Relaxed structures: I-4 Ni3P(110) on P-6m2 WC(10-10)

3 cells of Ni3P(110) on 10 of WC(10-10), with [1-1-3] along [1-21-9]; the film is strained by +2.2% and −0.6% in the plane and −0.5% along its normal. The learned potential PET-MAD placed the film on the substrate, for up to three pairs of terminations. DFT then relaxed up to 6 Å on each side of the interface, with the rest of the substrate held and the rest of the film rigid, and the same atoms of each slab alone.

The strained slab of I-4 Ni3P(110) alone (72 Ni and 24 P atoms), relaxed in r2SCAN+rVV10:
96
Lattice="-8.4986 2.9049 0 -2.8329 -8.7147 0 0 0 24" pbc="T T F"
Ni -5.567 -7.439 6.679
Ni -3.79 -5.417 6.66
Ni -7.455 -3.566 6.678
Ni -0.845 -2.598 6.678
Ni -5.679 -1.544 6.66
Ni -7.567 2.329 6.66
P -3.444 -7.645 6.801
P -5.332 -3.771 6.8
P -7.221 0.102 6.8
Ni -10.012 -3.698 6.918
Ni -3.402 -2.729 6.918
Ni -5.291 1.144 6.918
P -8.525 -5.377 7.164
P -1.915 -4.409 7.164
P -3.804 -0.536 7.164
Ni -6.387 -5.526 7.676
Ni -8.275 -1.654 7.675
Ni -1.665 -0.685 7.676
Ni -4.351 -6.742 8.747
Ni -10.753 -5.217 8.703
Ni -4.143 -4.248 8.703
Ni -6.239 -2.868 8.747
Ni -6.032 -0.375 8.703
Ni -8.128 1.005 8.747
Ni -8.389 -4 9.02
Ni -1.779 -3.032 9.02
Ni -3.667 0.841 9.021
Ni -8.592 -6.498 9.136
Ni -1.982 -5.53 9.137
Ni -3.87 -1.657 9.137
Ni -6.176 -5.352 10.06
Ni -8.065 -1.479 10.059
Ni -1.455 -0.511 10.06
P -3.137 -7.307 10.424
P -5.026 -3.434 10.424
P -6.915 0.439 10.424
P -8.18 -5.201 10.894
P -1.569 -4.233 10.895
P -3.458 -0.359 10.895
Ni -3.691 -5.198 10.992
Ni -5.579 -1.325 10.992
Ni -7.468 2.548 10.992
Ni -5.173 -7.202 11.334
Ni -9.654 -3.553 11.316
Ni -7.062 -3.329 11.334
Ni -3.044 -2.585 11.316
Ni -8.95 0.544 11.334
Ni -4.933 1.289 11.316
Ni -3.009 -7.424 12.638
Ni -4.898 -3.551 12.638
Ni -6.786 0.322 12.638
Ni -6.67 -5.533 12.686
Ni -8.558 -1.66 12.686
Ni -1.948 -0.692 12.686
Ni -9.121 -5.518 13.007
Ni -2.511 -4.549 13.007
Ni -4.4 -0.676 13.007
P -4.511 -5.742 13.065
P -6.4 -1.868 13.065
P -8.289 2.005 13.065
P -9.697 -3.38 13.575
P -3.087 -2.412 13.575
P -4.976 1.461 13.575
Ni -5.579 -7.461 13.903
Ni -7.468 -3.588 13.903
Ni -0.858 -2.62 13.903
Ni -3.213 -6.18 14.819
Ni -5.102 -2.307 14.819
Ni -6.99 1.567 14.819
Ni -5.285 -4.822 14.951
Ni -7.174 -0.948 14.951
Ni -0.564 0.02 14.951
Ni -7.434 -5.935 15.225
Ni -9.323 -2.062 15.225
Ni -2.713 -1.094 15.225
Ni -9.524 -4.597 15.285
Ni -2.914 -3.629 15.285
Ni -4.802 0.244 15.285
Ni -5.281 -7.388 16.286
Ni -7.169 -3.515 16.286
Ni -9.058 0.358 16.286
P -4.153 -5.544 16.794
P -6.042 -1.671 16.794
P -7.93 2.203 16.794
Ni -2.698 -7.222 17.081
Ni -4.586 -3.348 17.081
Ni -6.475 0.525 17.081
P -9.195 -3.373 17.165
P -2.585 -2.404 17.165
P -4.474 1.469 17.165
Ni -8.84 -5.624 17.328
Ni -6.23 -5.381 17.309
Ni -2.23 -4.655 17.328
Ni -8.119 -1.508 17.309
Ni -4.118 -0.782 17.328
Ni -1.509 -0.539 17.309
